Relaxed surfaces of NdMgSnSb (P4/nmm)

Miller indices refer to the conventional cell with roughly a = 4.4 Å, c = 11.1 Å. A slab's termination, or an adsorbate's site, needn't be the most stable one. Unless it was free, the lattice is the bulk crystal's, which may come from another functional.

A (102) slab with N added as an adsorbate (12 Mg, 1 N, 12 Nd, 12 Sb and 12 Sn atoms), relaxed in RPBE with the first 32 atoms held:
49
Lattice="8.909 0 0 0 14.3064 0 0 0 24.2334" pbc="T T F"
Sn 1.114 4.97 6.524
Sn 5.568 4.97 6.524
Mg 1.114 12.169 6.489
Mg 5.568 12.169 6.489
Nd 1.114 1.75 6.916
Nd 5.568 1.75 6.916
Sb 1.114 9.374 7.031
Sb 5.568 9.374 7.031
Sb 3.341 13.686 7.408
Sb 7.795 13.686 7.408
Nd 3.341 7.044 8.098
Nd 7.795 7.044 8.098
Sn 3.341 3.774 8.219
Sn 7.795 3.774 8.219
Mg 3.341 10.789 8.243
Mg 7.795 10.789 8.243
Mg 1.114 9.441 9.995
Mg 5.568 9.441 9.995
Sn 1.114 2.31 10.098
Sn 5.568 2.31 10.098
Nd 1.114 13.272 10.071
Nd 5.568 13.272 10.071
Sb 1.114 6.486 10.496
Sb 5.568 6.486 10.496
Sb 3.341 11.031 11.237
Sb 7.795 11.031 11.237
Sn 3.341 0.9 11.635
Sn 7.795 0.9 11.635
Nd 3.341 4.245 11.662
Nd 7.795 4.245 11.662
Mg 3.341 8.076 11.738
Mg 7.795 8.076 11.738
N 3.341 6.564 13.284
Mg 1.253 6.719 13.45
Mg 5.429 6.719 13.45
Sn 1.134 13.737 13.543
Sn 5.548 13.737 13.543
Nd 1.076 10.462 13.637
Nd 5.606 10.462 13.637
Sb 1.082 3.79 14.384
Sb 5.6 3.79 14.384
Sb 7.795 8.078 14.617
Nd 3.341 1.464 14.822
Nd 7.795 1.454 14.828
Sb 3.341 8.451 14.878
Mg 3.341 5.421 15.035
Mg 7.795 5.333 15.226
Sn 7.795 12.532 15.178
Sn 3.341 12.52 15.251

A (102) slab with N added as an adsorbate (12 Mg, 1 N, 12 Nd, 12 Sb and 12 Sn atoms), relaxed in RPBE with the first 32 atoms held:
49
Lattice="8.909 0 0 0 14.3064 0 0 0 24.2334" pbc="T T F"
Sn 1.114 4.97 6.524
Sn 5.568 4.97 6.524
Mg 1.114 12.169 6.489
Mg 5.568 12.169 6.489
Nd 1.114 1.75 6.916
Nd 5.568 1.75 6.916
Sb 1.114 9.374 7.031
Sb 5.568 9.374 7.031
Sb 3.341 13.686 7.408
Sb 7.795 13.686 7.408
Nd 3.341 7.044 8.098
Nd 7.795 7.044 8.098
Sn 3.341 3.774 8.219
Sn 7.795 3.774 8.219
Mg 3.341 10.789 8.243
Mg 7.795 10.789 8.243
Mg 1.114 9.441 9.995
Mg 5.568 9.441 9.995
Sn 1.114 2.31 10.098
Sn 5.568 2.31 10.098
Nd 1.114 13.272 10.071
Nd 5.568 13.272 10.071
Sb 1.114 6.486 10.496
Sb 5.568 6.486 10.496
Sb 3.341 11.031 11.237
Sb 7.795 11.031 11.237
Sn 3.341 0.9 11.635
Sn 7.795 0.9 11.635
Nd 3.341 4.245 11.662
Nd 7.795 4.245 11.662
Mg 3.341 8.076 11.738
Mg 7.795 8.076 11.738
Sn 1.114 13.679 13.449
Mg 1.114 6.743 13.519
Mg 5.568 6.806 13.496
Sn 5.568 13.582 13.49
Nd 1.114 10.414 13.557
Nd 5.568 10.424 13.648
Sb 5.568 3.993 14.218
Sb 1.114 3.914 14.379
Sb 3.329 8.204 14.707
Sb 7.808 8.204 14.707
Nd 3.439 1.41 14.908
Nd 7.697 1.41 14.908
N 5.568 0.845 14.961
Mg 3.357 5.414 15.236
Mg 7.78 5.414 15.236
Sn 3.232 12.416 15.176
Sn 7.905 12.416 15.176

A (102) slab (12 Mg, 12 Nd, 12 Sb and 12 Sn atoms), relaxed in RPBE with the first 32 atoms held:
48
Lattice="8.909 0 0 0 14.3064 0 0 0 24.2334" pbc="T T F"
Sn 1.114 4.97 6.524
Sn 5.568 4.97 6.524
Mg 1.114 12.169 6.489
Mg 5.568 12.169 6.489
Nd 1.114 1.75 6.916
Nd 5.568 1.75 6.916
Sb 1.114 9.374 7.031
Sb 5.568 9.374 7.031
Sb 3.341 13.686 7.408
Sb 7.795 13.686 7.408
Nd 3.341 7.044 8.098
Nd 7.795 7.044 8.098
Sn 3.341 3.774 8.219
Sn 7.795 3.774 8.219
Mg 3.341 10.789 8.243
Mg 7.795 10.789 8.243
Mg 1.114 9.441 9.995
Mg 5.568 9.441 9.995
Sn 1.114 2.31 10.098
Sn 5.568 2.31 10.098
Nd 1.114 13.272 10.071
Nd 5.568 13.272 10.071
Sb 1.114 6.486 10.496
Sb 5.568 6.486 10.496
Sb 3.341 11.031 11.237
Sb 7.795 11.031 11.237
Sn 3.341 0.9 11.635
Sn 7.795 0.9 11.635
Nd 3.341 4.245 11.662
Nd 7.795 4.245 11.662
Mg 3.341 8.076 11.738
Mg 7.795 8.076 11.738
Mg 1.111 6.73 13.494
Mg 5.571 6.73 13.494
Sn 1.114 13.746 13.512
Sn 5.568 13.746 13.512
Nd 1.112 10.472 13.64
Nd 5.57 10.472 13.64
Sb 1.115 3.834 14.333
Sb 5.567 3.834 14.333
Sb 3.341 8.146 14.708
Sb 7.795 8.144 14.706
Nd 3.341 1.45 14.82
Nd 7.795 1.452 14.816
Mg 3.341 5.348 15.25
Mg 7.795 5.351 15.247
Sn 3.341 12.539 15.189
Sn 7.795 12.54 15.187
